Relaxed crystal structures

Mg2NiH4 (C2/c), relaxed in r2SCAN+rVV10:
{"group": "C2/c", "cell": {"a": 14.187, "b": 6.334, "c": 6.405, "beta": 113.44}, "sites": [["Mg", "4e", 0, 0.0231, 0.25], ["Mg", "4e", 0, 0.5251, 0.25], ["Mg", "8f", 0.2365, 0.0124, 0.9216], ["Ni", "8f", 0.1199, 0.2305, 0.0825], ["H", "8f", 0.0101, 0.2904, 0.052], ["H", "8f", 0.1236, 0.0109, 0.5786], ["H", "8f", 0.1383, 0.3128, 0.8763], ["H", "8f", 0.2092, 0.3066, 0.303]]}

CaMgNiH4 (P213), relaxed in r2SCAN+rVV10:
{"group": "P2_13", "cell": {"a": 6.669}, "sites": [["Ca", "4a", 0.3256, 0.3256, 0.3256], ["Mg", "4a", 0.6629, 0.6629, 0.6629], ["Ni", "4a", 0.0464, 0.0464, 0.0464], ["H", "4a", 0.9101, 0.9101, 0.9101], ["H", "12b", 0.2603, 0.9506, 0.0619]]}

MgTiNi2Sb2 (I-42d), relaxed in r2SCAN+rVV10:
{"group": "I-42d", "cell": {"a": 5.933, "c": 11.893}, "sites": [["Mg", "4a", 0, 0, 0], ["Ti", "4b", 0, 0, 0.5], ["Ni", "8d", 0.2684, 0.25, 0.125], ["Sb", "8c", 0, 0, 0.2467]]}

Mg2NiH4 (I41/a), relaxed in r2SCAN:
{"group": "I4_1/a", "origin": 1, "cell": {"a": 4.815, "c": 13.707}, "sites": [["Ni", "4a", 0, 0, 0], ["Mg", "8e", 0, 0, 0.1924], ["H", "16f", 0.238, 0.1273, 0.0622]]}

Mg2NiH4 (P41212), relaxed in r2SCAN:
{"group": "P4_12_12", "cell": {"a": 5.86, "c": 8.49}, "sites": [["Ni", "4a", 0.0017, 0.0017, 0], ["Mg", "4a", 0.313, 0.313, 0], ["Mg", "4a", 0.6913, 0.6913, 0], ["H", "8b", 0.1154, 0.1139, 0.1427], ["H", "8b", 0.0392, 0.7392, -0.0131]]}

Mg2NiH4 (I-42m), relaxed in r2SCAN+rVV10:
{"group": "I-42m", "cell": {"a": 4.479, "c": 6.801}, "sites": [["Ni", "2a", 0, 0, 0], ["Mg", "4d", 0, 0.5, 0.25], ["H", "8i", 0.2258, 0.2258, 0.0844]]}

Mg2NiH4 (P-421c), relaxed in r2SCAN:
{"group": "P-42_1c", "cell": {"a": 4.535, "c": 6.763}, "sites": [["Ni", "2a", 0, 0, 0], ["Mg", "4d", 0, 0.5, 0.1864], ["H", "8e", 0.2602, 0.1681, 0.0967]]}

Mg4NiGeH4 (P-42m), relaxed in r2SCAN+rVV10:
{"group": "P-42m", "cell": {"a": 4.46, "c": 6.606}, "sites": [["Mg", "4m", 0, 0.5, 0.2564], ["Ni", "1a", 0, 0, 0], ["Ge", "1b", 0.5, 0.5, 0.5], ["H", "4n", 0.229, 0.229, 0.0749]]}

CaMg3Ni2H8 (C2/c), relaxed in r2SCAN+rVV10:
{"group": "C2/c", "cell": {"a": 14.742, "b": 6.549, "c": 6.564, "beta": 116.91}, "sites": [["Ca", "4e", 0, 0.0151, 0.25], ["Mg", "4e", 0, 0.5225, 0.25], ["Mg", "8f", 0.249, 0.004, 0.9644], ["Ni", "8f", 0.1293, 0.2509, 0.108], ["H", "8f", 0.0183, 0.3028, 0.055], ["H", "8f", 0.1262, -0.0139, 0.6265], ["H", "8f", 0.13, 0.2772, 0.874], ["H", "8f", 0.2344, 0.3064, 0.2928]]}

Mg2NiH4 (Fddd), relaxed in r2SCAN:
{"group": "Fddd", "origin": 2, "cell": {"a": 5.653, "b": 10.166, "c": 8.921}, "sites": [["Ni", "8a", 0.125, 0.125, 0.125], ["Mg", "16g", 0.125, 0.125, 0.4179], ["H", "32h", -0.0604, 0.0567, 0.2369]]}

SrMgNiH4 (P213), relaxed in r2SCAN+rVV10:
{"group": "P2_13", "cell": {"a": 6.845}, "sites": [["Sr", "4a", 0.3379, 0.3379, 0.3379], ["Mg", "4a", 0.6522, 0.6522, 0.6522], ["Ni", "4a", 0.061, 0.061, 0.061], ["H", "4a", 0.9271, 0.9271, 0.9271], ["H", "12b", 0.2672, 0.9597, 0.0817]]}
